Relaxed structures from a DFT study of these cases:
- TiCl4 adsorbed on a full inhibitor layer of bis(dimethylamino)dimethylsilane (bound by SiMe2(NMe2)2 + H* → SiC4H12N* + C2H7N; 2.0 per nm²) on amorphous TiO2 with 4.1 OH per nm²
- the reaction O-H* + TiCl4 → O-TiCl3* + HCl at a full inhibitor layer of bis(dimethylamino)dimethylsilane (bound by SiMe2(NMe2)2 + H* → SiC4H12N* + C2H7N; 2.0 per nm²) on amorphous TiO2 with 4.1 OH per nm²
- the reaction O-[C4H12NSi]* + TiCl4 → O-TiCl3* + [C4H12NSi]Cl* at a full inhibitor layer of bis(dimethylamino)dimethylsilane (bound by SiMe2(NMe2)2 + H* → SiC4H12N* + C2H7N; 2.0 per nm²) on amorphous TiO2 with 4.1 OH per nm²
- TiCl4 adsorbed on a full inhibitor layer of bis(dimethylamino)dimethylsilane (bound by SiMe2(NMe2)2 + H* → SiC4H12N* + C2H7N; 2.0 per nm²), less one molecule per cell, on amorphous TiO2 with 4.1 OH per nm²
- the reaction O-H* + TiCl4 → O-TiCl3* + HCl at a full inhibitor layer of bis(dimethylamino)dimethylsilane (bound by SiMe2(NMe2)2 + H* → SiC4H12N* + C2H7N; 2.0 per nm²), less one molecule per cell, on amorphous TiO2 with 4.1 OH per nm²
- the reaction O-[C4H12NSi]* + TiCl4 → O-TiCl3* + [C4H12NSi]Cl* at a full inhibitor layer of bis(dimethylamino)dimethylsilane (bound by SiMe2(NMe2)2 + H* → SiC4H12N* + C2H7N; 2.0 per nm²), less one molecule per cell, on amorphous TiO2 with 4.1 OH per nm²

They can include metastable forms and reference structures, such as a clean host or a free molecule. Learned potentials proposed many of the starting structures, and made any amorphous part.

A slab (C12Cl4H39N3O75Si3Ti37), relaxed in r2SCAN+rVV10 with the first 47 atoms held:
173
Lattice="13 0 0 -6.5 11.2583 0 0 0 30" pbc="T T F"
O 7.145 3.862 6
O -3.152 5.491 6.403
O 4.19 3.112 6.476
O 3.922 0.177 6.751
Ti 8.773 4.061 6.781
O -2.293 8.465 6.923
O 9.6 2.466 7.042
Ti 5.65 3.967 7.07
Ti -2.344 6.75 7.475
Ti 3.905 1.723 7.724
O 5.365 5.664 7.66
Ti -2.189 10.043 7.885
O -0.652 6.258 7.987
Ti 9.406 1.253 8.396
O 8.118 4.448 8.43
O 4.618 8.38 8.356
O 4.009 11.092 8.418
O 5.609 2.754 8.466
O 7.615 0.843 8.588
O 2.293 1.978 8.579
O -0.467 9.516 8.633
O -3.709 9.711 8.83
Ti 5.281 6.845 9.042
O 4.681 0.531 9.054
O -3.212 6.684 9.059
O 7.301 7.459 9.077
O 1.489 4.777 9.332
O 6.505 10.214 9.357
Ti 4.756 9.804 9.48
Ti 6.247 1.338 9.596
Ti 8.244 5.801 9.605
Ti 0.101 5.889 9.558
Ti -5.105 9.102 9.731
O 9.809 2.031 9.945
O 3.756 6.204 9.909
Ti 1.299 1.832 10.098
Ti 0.307 9.35 10.187
O 2.165 9.78 10.227
O -0.526 1.768 10.281
O 6.402 5.481 10.282
O 0.693 7.411 10.531
Ti 2.87 4.807 10.566
O -1.097 5.112 10.661
O 4.293 3.589 10.766
O 5.373 8.192 10.752
O -0.17 11.157 10.923
O 1.778 0.325 10.963
O 6.794 2.588 11.047
Ti 10.985 1.42 11.2
O 8.92 5.05 11.157
O 4.391 10.729 11.249
O 1.804 3.091 11.328
O -1.348 8.967 11.335
Ti 5.806 4.263 11.445
O -4.45 8.745 11.434
Ti -2.435 4.946 11.845
Ti 2.685 10.129 11.952
O 1.948 5.514 12.115
O 8.798 0.712 12.152
O 10.69 3.054 12.175
Ti 1.496 7.306 12.316
Ti -2.882 8.56 12.272
O 4.68 5.597 12.367
Ti 5.07 7.519 12.366
O 3.125 8.121 12.374
O 0.958 9.344 12.433
O -2.425 6.769 12.51
Ti 7.463 1.838 12.638
Ti 2.19 0.074 12.722
Ti -0.722 10.372 12.689
O -2.687 10.51 12.782
O 6.806 6.978 12.945
O 11.924 1.176 13.108
Ti 1.906 3.41 13.199
O 6.338 3.889 13.303
O 6.261 0.765 13.416
O 2.286 1.655 13.513
O 5.502 8.996 13.462
O -5.551 10.376 13.647
O -2.082 4.801 13.806
Ti -1.447 2.991 13.89
H 0.102 6.042 13.912
O 0.448 6.949 13.879
O 0.299 3.587 13.961
O -3.758 8.2 13.994
Ti 7.323 8.354 13.953
O 3.549 10.493 14.024
Ti 5.486 10.838 14.015
O 8.387 2.59 14.097
Ti 4.786 4.966 14.192
O -0.934 9.312 14.199
O 3.245 4.052 14.254
Ti -2.912 6.471 14.407
O 4.377 6.691 14.688
H 7.122 0.321 14.892
O 8.566 5.591 14.934
Ti 7.495 4.153 15.023
O 10.773 2.443 15.398
O 1.509 8.789 15.444
O 7.869 0.281 15.52
Ti -0.282 8.296 15.542
O -1.771 7.08 15.596
O 6.789 7.977 15.627
Ti 2.784 10.015 15.628
O 5.909 4.705 15.652
H 2.007 6.015 15.689
O 5.9 11.233 15.707
H 2.192 1.48 15.814
Ti 9.037 1.849 15.756
H -0.225 4.943 15.892
H -3.847 10.324 16.031
Cl 4.866 1.207 16.214
H 0.88 2.573 16.219
Ti 5.103 7.53 16.161
O 4.116 9.018 16.402
O 8.167 3.183 16.501
H -4.307 8.69 16.525
C 1.47 1.731 16.586
O 9.806 0.326 16.783
C 1.935 6.207 16.759
H 10.762 0.33 16.919
C -0.243 5.235 16.941
C -4.111 9.7 16.887
H 2.548 7.072 17.002
O -0.661 9.486 16.982
Si 0.366 0.326 17.057
N 0.529 6.489 17.123
H -1.281 5.369 17.239
H 2.319 5.33 17.293
H 7.81 6.572 17.406
H 2.029 2.055 17.469
H 0.205 4.418 17.519
H -3.24 9.638 17.544
N -5.249 10.239 17.606
H 4.611 3.653 17.658
O 5.169 6.617 17.697
Ti -0.843 11.064 17.725
H 9 5.334 17.804
H 11.747 1.838 18.159
C 8.217 5.981 18.225
H -1.952 7.715 18.332
C 12.256 0.912 18.442
H 6.99 8.426 18.398
Cl 7.415 0.699 18.714
C 4.531 3.99 18.693
C 7.353 9.407 18.724
H 11.506 0.209 18.807
N 7.194 5.171 18.84
Si 0.356 6.957 18.835
H 3.475 4.117 18.938
Si 5.518 5.553 18.912
H 8.702 6.666 18.938
Cl 1.605 8.576 19.126
C -1.417 7.334 19.202
H -0.086 1.15 19.284
H 4.912 3.185 19.327
H 8.443 3.554 19.318
H 6.563 9.881 19.304
H -4.792 9.238 19.391
Cl -2.252 11.015 19.434
H -1.918 6.424 19.542
C 7.745 4.246 19.808
H 2.043 5.411 19.807
H 0.417 4.706 19.883
C 0.989 5.632 19.973
H -1.496 8.075 19.999
H 6.962 3.641 20.269
C 5.047 6.413 20.501
H 3.997 6.716 20.499
H 8.289 4.764 20.613
H 5.65 7.315 20.642
H 0.888 5.984 21.003
H 5.209 5.767 21.367

A slab (C8Cl4H28N2O75Si2Ti37), relaxed in r2SCAN+rVV10 with the first 47 atoms held:
156
Lattice="13 0 0 -6.5 11.2583 0 0 0 27.5" pbc="T T F"
O 7.145 3.862 6
O -3.152 5.491 6.403
O 4.19 3.112 6.476
O 3.922 0.177 6.751
Ti 8.773 4.061 6.781
O -2.293 8.465 6.923
O 9.6 2.466 7.042
Ti 5.65 3.967 7.069
Ti -2.344 6.75 7.476
Ti 3.905 1.723 7.724
O 5.365 5.664 7.66
Ti -2.189 10.043 7.885
O -0.652 6.258 7.987
Ti 9.406 1.253 8.396
O 8.118 4.448 8.43
O 4.618 8.38 8.356
O 4.009 11.092 8.418
O 5.609 2.754 8.466
O 7.615 0.843 8.588
O 2.293 1.978 8.579
O -0.467 9.516 8.633
O -3.709 9.711 8.83
Ti 5.281 6.845 9.042
O 4.681 0.531 9.054
O -3.212 6.684 9.059
O 7.301 7.459 9.077
O 1.489 4.777 9.332
O 6.505 10.214 9.357
Ti 4.756 9.804 9.48
Ti 6.247 1.338 9.596
Ti 8.244 5.801 9.605
Ti 0.101 5.889 9.558
Ti -5.105 9.102 9.731
O 9.809 2.031 9.945
O 3.756 6.204 9.909
Ti 1.299 1.832 10.098
Ti 0.307 9.35 10.187
O 2.165 9.78 10.227
O -0.526 1.768 10.281
O 6.402 5.481 10.282
O 0.693 7.411 10.531
Ti 2.87 4.807 10.566
O -1.097 5.112 10.661
O 4.293 3.589 10.766
O 5.373 8.192 10.752
O -0.17 11.157 10.923
O 1.778 0.325 10.963
O 6.786 2.569 11.113
Ti 10.988 1.41 11.189
O 8.892 5.039 11.161
O 1.808 3.088 11.331
O -1.365 8.973 11.312
O 4.388 10.723 11.26
Ti 5.81 4.246 11.428
O -4.387 8.736 11.415
Ti -2.459 4.957 11.829
Ti 2.666 10.138 11.955
O 10.681 3.053 12.129
O 1.943 5.513 12.1
O 8.796 0.742 12.179
O 4.662 5.595 12.337
Ti 1.501 7.305 12.309
O 3.119 8.132 12.335
Ti -2.847 8.579 12.322
Ti 5.062 7.522 12.365
O 0.948 9.344 12.433
O -2.446 6.762 12.519
Ti 2.164 0.096 12.728
Ti 7.495 1.857 12.74
Ti -0.73 10.386 12.683
O -2.694 10.588 12.751
O 6.784 6.973 12.993
O 11.929 1.201 13.073
Ti 1.83 3.422 13.195
O 6.292 3.913 13.331
O 6.306 0.735 13.493
O 5.463 8.981 13.477
O 2.134 1.673 13.57
O -5.584 10.346 13.569
Ti -1.497 2.988 13.843
O -2.251 4.731 13.785
O 0.211 3.679 13.93
O 0.504 6.882 13.888
Ti 5.458 10.829 13.946
H 0.235 5.951 13.967
O -3.809 8.18 14.033
Ti 7.289 8.359 14.014
O 3.519 10.503 13.977
O -1.086 9.184 14.052
Ti 4.669 5.035 14.158
O 8.326 2.615 14.263
O 3.169 4.062 14.253
Ti -2.999 6.428 14.394
O 4.234 6.753 14.595
H 7.187 0.466 14.999
Ti 7.335 4.2 14.966
O 8.506 5.522 15.05
O 10.705 2.329 15.327
O 1.437 8.9 15.335
Ti -0.321 8.206 15.417
H -2.923 10.379 15.444
O -1.772 6.913 15.498
O 7.929 0.386 15.632
O 5.805 4.904 15.628
Ti 2.746 10.054 15.58
O 5.906 11.14 15.631
H 2.924 0.757 15.681
O 6.725 7.971 15.671
Ti 9.098 1.898 16.02
H 1.267 2.306 16.049
Ti 5.005 7.513 16.111
C -3.358 11.07 16.176
H 2.17 5.918 16.266
H -0.002 4.813 16.352
O 4.037 9.005 16.362
O 7.635 3.107 16.595
N -4.557 10.501 16.773
Si 0.482 0.109 16.919
O 9.796 0.266 16.876
H -3.776 8.547 16.859
H -2.589 11.252 16.939
C 0.787 1.938 16.957
O -0.76 9.017 16.993
H -0.166 2.462 17.068
H 10.707 0.24 17.192
C -0.233 5.402 17.245
C 1.887 6.485 17.159
N 0.437 6.709 17.161
H 2.418 7.43 17.155
H -1.311 5.508 17.314
C -4.263 9.283 17.509
O 4.906 6.687 17.703
H 1.426 2.205 17.803
H 5.181 5.772 17.864
H 7.832 8.828 17.905
H 2.205 5.916 18.04
Cl 9.928 2.959 18.106
H 0.128 4.843 18.116
Si -0.2 8.028 18.192
H -3.575 9.492 18.339
H 5.568 9.848 18.342
Ti 7.439 3.349 18.428
Cl 5.203 3.489 18.383
H 1.922 9.291 18.504
C 6.073 10.81 18.451
H -2.422 7.058 18.694
H 11.831 0.29 18.774
C 1.156 8.853 19.147
Cl 7.873 5.357 19.213
C -1.575 7.427 19.276
H 6.786 10.723 19.274
H 0.737 9.664 19.748
Cl 7.503 1.603 19.781
H 1.655 8.155 19.824
H -1.242 6.621 19.935
H -1.933 8.243 19.907

A slab (C8Cl4H28N2O75Si2Ti37), relaxed in r2SCAN+rVV10 with the first 47 atoms held:
156
Lattice="13 0 0 -6.5 11.2583 0 0 0 27.5" pbc="T T F"
O 7.145 3.862 6
O -3.152 5.491 6.403
O 4.19 3.112 6.476
O 3.922 0.177 6.751
Ti 8.773 4.061 6.781
O -2.293 8.465 6.923
O 9.6 2.466 7.042
Ti 5.65 3.967 7.069
Ti -2.344 6.75 7.476
Ti 3.905 1.723 7.724
O 5.365 5.664 7.66
Ti -2.189 10.043 7.885
O -0.652 6.258 7.987
Ti 9.406 1.253 8.396
O 8.118 4.448 8.43
O 4.618 8.38 8.356
O 4.009 11.092 8.418
O 5.609 2.754 8.466
O 7.615 0.843 8.588
O 2.293 1.978 8.579
O -0.467 9.516 8.633
O -3.709 9.711 8.83
Ti 5.281 6.845 9.042
O 4.681 0.531 9.054
O -3.212 6.684 9.059
O 7.301 7.459 9.077
O 1.489 4.777 9.332
O 6.505 10.214 9.357
Ti 4.756 9.804 9.48
Ti 6.247 1.338 9.596
Ti 8.244 5.801 9.605
Ti 0.101 5.889 9.558
Ti -5.105 9.102 9.731
O 9.809 2.031 9.945
O 3.756 6.204 9.909
Ti 1.299 1.832 10.098
Ti 0.307 9.35 10.187
O 2.165 9.78 10.227
O -0.526 1.768 10.281
O 6.402 5.481 10.282
O 0.693 7.411 10.531
Ti 2.87 4.807 10.566
O -1.097 5.112 10.661
O 4.293 3.589 10.766
O 5.373 8.192 10.752
O -0.17 11.157 10.923
O 1.778 0.325 10.963
O 6.786 2.564 11.103
Ti 10.987 1.415 11.192
O 8.893 5.036 11.159
O 1.806 3.088 11.33
O -1.365 8.977 11.305
O 4.388 10.726 11.263
Ti 5.814 4.243 11.427
O -4.389 8.746 11.414
Ti -2.459 4.956 11.828
Ti 2.665 10.142 11.954
O 10.68 3.055 12.137
O 1.947 5.512 12.103
O 8.786 0.741 12.175
O 4.68 5.586 12.349
Ti 1.5 7.304 12.311
O 3.118 8.128 12.345
Ti -2.847 8.588 12.316
Ti 5.065 7.514 12.365
O 0.946 9.343 12.431
O -2.449 6.769 12.507
Ti 2.159 0.094 12.725
Ti 7.48 1.857 12.737
Ti -0.729 10.386 12.678
O -2.693 10.597 12.743
O 6.794 6.989 12.973
O 11.918 1.204 13.086
Ti 1.831 3.423 13.193
O 6.32 3.89 13.32
O 6.298 0.734 13.495
O 5.451 8.971 13.496
O 2.118 1.67 13.567
O -5.596 10.343 13.56
O -2.243 4.743 13.784
Ti -1.495 2.997 13.854
O 0.214 3.686 13.934
O 0.489 6.877 13.883
Ti 5.457 10.826 13.948
H 0.224 5.945 13.959
O -3.804 8.2 14.025
Ti 7.29 8.359 14.012
O -1.098 9.179 14.042
O 3.511 10.51 13.977
O 3.185 4.042 14.242
Ti 4.702 4.99 14.167
O 8.329 2.583 14.27
Ti -2.998 6.445 14.375
O 4.279 6.712 14.615
H 7.173 0.462 15.017
Ti 7.385 4.178 14.981
O 8.474 5.569 14.965
O 1.426 8.889 15.311
O 10.717 2.374 15.36
Ti -0.337 8.205 15.413
H -2.899 10.462 15.421
O -1.789 6.926 15.508
O 5.815 4.778 15.643
Ti 2.728 10.049 15.569
O 5.913 11.144 15.633
O 7.909 0.385 15.656
H 2.94 0.833 15.682
O 6.733 7.972 15.678
Ti 9.103 1.889 16.018
H 1.254 2.346 16.062
Ti 5.007 7.527 16.109
H 2.078 5.822 16.216
C -3.334 11.141 16.164
H -0.147 4.834 16.416
O 4.015 9 16.362
O 7.907 3.243 16.638
H -3.74 8.601 16.816
N -4.525 10.557 16.76
Si 0.495 0.131 16.912
H 3.939 0.058 16.925
O 9.809 0.242 16.857
C 0.77 1.966 16.962
H 2.427 7.352 17.033
O -0.734 9.045 16.989
H 10.729 0.192 17.142
H -0.191 2.477 17.065
C 1.861 6.43 17.099
N 0.424 6.721 17.161
C -0.305 5.45 17.306
H -1.372 5.614 17.422
C -4.219 9.332 17.478
O 4.89 6.63 17.664
H 1.395 2.234 17.818
H 5.235 5.732 17.777
H -5.121 8.876 17.88
H 2.199 5.882 17.986
H 0.069 4.892 18.173
Si -0.115 8.088 18.183
Cl 10.01 2.739 18.285
Cl 8.174 5.951 18.266
H 2.09 9.257 18.346
H -3.522 9.532 18.303
H 5.635 9.824 18.333
C 6.106 10.802 18.444
Ti 7.877 3.809 18.514
Cl 5.679 3.425 18.564
H 11.836 0.252 18.766
H -2.324 7.218 18.875
C 1.32 8.899 19.033
H -6.179 10.739 19.267
C -1.425 7.571 19.383
H 0.966 9.758 19.608
H 1.806 8.209 19.728
H -1.073 6.776 20.045
H -1.708 8.421 20.008
Cl 8.151 3.504 20.703

A slab (C8H28N2O75Si2Ti36), relaxed in r2SCAN+rVV10 with the first 47 atoms held:
151
Lattice="13 0 0 -6.5 11.2583 0 0 0 27.5" pbc="T T F"
O 7.145 3.862 6
O -3.152 5.491 6.403
O 4.19 3.112 6.476
O 3.922 0.177 6.751
Ti 8.773 4.061 6.781
O -2.293 8.465 6.923
O 9.6 2.466 7.042
Ti 5.65 3.967 7.069
Ti -2.344 6.75 7.476
Ti 3.905 1.723 7.724
O 5.365 5.664 7.66
Ti -2.189 10.043 7.885
O -0.652 6.258 7.987
Ti 9.406 1.253 8.396
O 8.118 4.448 8.43
O 4.618 8.38 8.356
O 4.009 11.092 8.418
O 5.609 2.754 8.466
O 7.615 0.843 8.588
O 2.293 1.978 8.579
O -0.467 9.516 8.633
O -3.709 9.711 8.83
Ti 5.281 6.845 9.042
O 4.681 0.531 9.054
O -3.212 6.684 9.059
O 7.301 7.459 9.077
O 1.489 4.777 9.332
O 6.505 10.214 9.357
Ti 4.756 9.804 9.48
Ti 6.247 1.338 9.596
Ti 8.244 5.801 9.605
Ti 0.101 5.889 9.558
Ti -5.105 9.102 9.731
O 9.809 2.031 9.945
O 3.756 6.204 9.909
Ti 1.299 1.832 10.098
Ti 0.307 9.35 10.187
O 2.165 9.78 10.227
O -0.526 1.768 10.281
O 6.402 5.481 10.282
O 0.693 7.411 10.531
Ti 2.87 4.807 10.566
O -1.097 5.112 10.661
O 4.293 3.589 10.766
O 5.373 8.192 10.752
O -0.17 11.157 10.923
O 1.778 0.325 10.963
O 6.781 2.577 11.071
Ti 10.989 1.42 11.196
O 8.896 5.029 11.153
O 1.804 3.087 11.332
O -1.364 8.975 11.316
O 4.392 10.725 11.268
Ti 5.806 4.261 11.444
O -4.414 8.733 11.417
Ti -2.458 4.942 11.828
Ti 2.673 10.129 11.951
O 10.692 3.049 12.149
O 1.955 5.508 12.108
O 8.771 0.71 12.157
Ti 1.506 7.305 12.309
Ti -2.869 8.571 12.298
O 4.687 5.595 12.37
Ti 5.082 7.514 12.37
O 3.127 8.123 12.362
O 0.95 9.333 12.429
O -2.459 6.764 12.501
Ti 2.169 0.105 12.726
Ti 7.441 1.823 12.666
Ti -0.739 10.369 12.682
O -2.701 10.567 12.748
O 6.814 7.006 12.966
O 11.928 1.201 13.1
Ti 1.857 3.438 13.195
O 6.317 3.893 13.322
O 6.243 0.746 13.465
O 5.458 8.98 13.503
O 2.155 1.68 13.565
O -5.586 10.359 13.569
O -2.225 4.753 13.783
Ti -1.468 3.002 13.878
O 0.249 3.695 13.948
H 0.225 5.942 13.948
O 0.489 6.875 13.877
O -3.78 8.212 14.022
Ti 7.312 8.379 14.002
O 3.523 10.53 14.023
Ti 5.462 10.831 13.967
O 8.366 2.592 14.122
O -1.041 9.223 14.101
O 3.219 4.053 14.244
Ti 4.764 4.955 14.194
Ti -2.986 6.441 14.381
O 4.373 6.693 14.665
H 7.086 0.346 14.981
Ti 7.462 4.144 15.044
O 8.478 5.603 14.986
O 1.476 8.85 15.331
O 10.774 2.43 15.393
Ti -0.298 8.188 15.423
H -2.893 10.392 15.406
O -1.77 6.93 15.511
O 7.855 0.327 15.581
Ti 2.725 10.061 15.609
H 2.947 0.764 15.651
O 5.848 4.645 15.689
O 6.767 8.027 15.676
O 5.921 11.135 15.661
Ti 9.043 1.872 15.785
H 1.294 2.292 16.077
Ti 5.044 7.591 16.117
C -3.319 11.08 16.144
H 2.178 5.842 16.185
H 0.016 4.772 16.319
O 4.018 9.033 16.436
O 8.158 3.196 16.535
O 9.792 0.357 16.848
H -3.706 8.553 16.819
N -4.501 10.503 16.764
H 3.963 0.01 16.893
Si 0.524 0.084 16.927
H 10.752 0.324 16.957
C 0.817 1.916 16.983
O -0.679 8.988 17.029
H -0.138 2.435 17.089
C 1.931 6.408 17.089
N 0.484 6.654 17.136
H 2.472 7.348 17.067
C -0.204 5.357 17.216
H -1.28 5.484 17.285
H 5.434 5.702 17.492
C -4.181 9.282 17.484
O 5.046 6.581 17.618
H 1.453 2.182 17.832
H -5.074 8.821 17.902
H 2.269 5.834 17.958
H 0.153 4.788 18.083
Si -0.108 7.971 18.189
H -3.472 9.492 18.297
H 5.709 9.757 18.359
H 2.069 9.146 18.495
C 6.143 10.753 18.461
H 11.832 0.172 18.744
H -2.336 7.045 18.727
C 1.283 8.748 19.139
C -1.473 7.388 19.299
H -6.154 10.733 19.298
H 0.897 9.576 19.738
H 1.751 8.032 19.819
H -1.802 8.212 19.936
H -1.145 6.575 19.951

A slab (C8Cl4H28N2O75Si2Ti37), relaxed in r2SCAN+rVV10 with the first 47 atoms held:
156
Lattice="13 0 0 -6.5 11.2583 0 0 0 27.5" pbc="T T F"
O 7.145 3.862 6
O -3.152 5.491 6.403
O 4.19 3.112 6.476
O 3.922 0.177 6.751
Ti 8.773 4.061 6.781
O -2.293 8.465 6.923
O 9.6 2.466 7.042
Ti 5.65 3.967 7.069
Ti -2.344 6.75 7.476
Ti 3.905 1.723 7.724
O 5.365 5.664 7.66
Ti -2.189 10.043 7.885
O -0.652 6.258 7.987
Ti 9.406 1.253 8.396
O 8.118 4.448 8.43
O 4.618 8.38 8.356
O 4.009 11.092 8.418
O 5.609 2.754 8.466
O 7.615 0.843 8.588
O 2.293 1.978 8.579
O -0.467 9.516 8.633
O -3.709 9.711 8.83
Ti 5.281 6.845 9.042
O 4.681 0.531 9.054
O -3.212 6.684 9.059
O 7.301 7.459 9.077
O 1.489 4.777 9.332
O 6.505 10.214 9.357
Ti 4.756 9.804 9.48
Ti 6.247 1.338 9.596
Ti 8.244 5.801 9.605
Ti 0.101 5.889 9.558
Ti -5.105 9.102 9.731
O 9.809 2.031 9.945
O 3.756 6.204 9.909
Ti 1.299 1.832 10.098
Ti 0.307 9.35 10.187
O 2.165 9.78 10.227
O -0.526 1.768 10.281
O 6.402 5.481 10.282
O 0.693 7.411 10.531
Ti 2.87 4.807 10.566
O -1.097 5.112 10.661
O 4.293 3.589 10.766
O 5.373 8.192 10.752
O -0.17 11.157 10.923
O 1.778 0.325 10.963
O 6.776 2.555 11.126
Ti 10.985 1.437 11.2
O 8.895 5.052 11.164
O 1.812 3.082 11.334
O -1.378 8.988 11.278
O 4.389 10.75 11.262
Ti 5.82 4.23 11.426
O -4.394 8.77 11.427
Ti -2.454 4.966 11.832
Ti 2.645 10.181 11.96
O 1.939 5.507 12.104
O 8.758 0.765 12.199
O 10.656 3.071 12.161
O 4.66 5.563 12.334
Ti 1.508 7.303 12.304
Ti 5.053 7.496 12.346
O 3.113 8.11 12.317
Ti -2.831 8.604 12.313
O 0.939 9.348 12.43
O -2.428 6.784 12.508
Ti 2.155 0.082 12.728
Ti -0.72 10.419 12.662
Ti 7.443 1.869 12.802
O -2.688 10.607 12.751
O 6.787 6.942 12.95
O 11.907 1.233 13.095
Ti 1.836 3.406 13.199
O 6.304 3.874 13.35
O 6.253 0.742 13.476
O 5.478 8.937 13.451
O 2.112 1.652 13.574
O -5.603 10.347 13.595
O -2.208 4.772 13.788
Ti -1.482 3.02 13.877
O 0.55 6.899 13.933
O 3.519 10.42 13.851
Ti 5.447 10.806 13.86
O 0.228 3.687 13.952
H 0.283 5.969 14.021
O -3.802 8.196 14.024
Ti 7.288 8.317 13.978
O -1.125 9.136 13.998
Ti 4.674 5.001 14.14
O 3.183 4.02 14.254
O 8.269 2.546 14.381
Ti -2.957 6.473 14.377
O 4.207 6.706 14.577
O 8.507 5.584 14.915
Ti 7.365 4.25 15.014
O 1.416 9 15.311
O 10.772 2.48 15.439
Ti -0.327 8.243 15.359
O -1.741 6.956 15.521
Ti 2.914 9.898 15.507
O 5.825 5.007 15.63
O 6.749 7.883 15.636
O 5.648 11.079 15.589
H -3.28 10.342 15.743
H 2.512 0.706 15.864
Ti 9.144 2.024 16.062
Ti 5.086 7.315 16.118
H 0.812 2.284 16.158
O 9.089 0.274 16.303
H 2.02 5.869 16.419
O 4.096 8.826 16.36
C -3.773 11.052 16.421
O 7.906 3.454 16.667
H -0.233 4.988 16.715
H -0.586 10.803 16.846
Cl 6.026 0.891 16.88
O -0.744 9.23 16.915
Si 0.043 0.067 17.006
N -4.98 10.476 16.988
C 0.385 1.895 17.085
H 2.448 7.436 17.12
H -4.155 8.55 17.137
H 3.447 0.045 17.207
H -0.53 2.456 17.282
C 1.833 6.554 17.253
N 0.409 6.914 17.284
C -0.371 5.692 17.541
H -1.431 5.908 17.627
O 4.983 6.594 17.768
C -4.688 9.281 17.755
H 1.099 2.1 17.888
O 9.541 2.44 17.988
H 5.328 5.723 18.011
H 7.404 8.802 18.118
H 2.141 6.056 18.178
Si -0.082 8.38 18.178
H 2.201 9.421 18.217
H 4.443 11.159 18.267
Cl 8.759 5.876 18.355
C 5.459 10.783 18.415
Ti 8.18 3.769 18.544
H -0.025 5.206 18.462
H 5.373 9.701 18.51
H 10.029 1.927 18.639
H -4.049 9.518 18.618
C 1.371 9.27 18.908
Cl 6.007 3.72 19.021
H -2.283 7.643 19.031
H 1.048 10.255 19.256
H 5.845 11.18 19.358
C -1.363 8.034 19.464
H 1.763 8.722 19.768
H -1.608 8.964 19.984
H -1.008 7.32 20.211
Cl 8.908 3.283 20.625
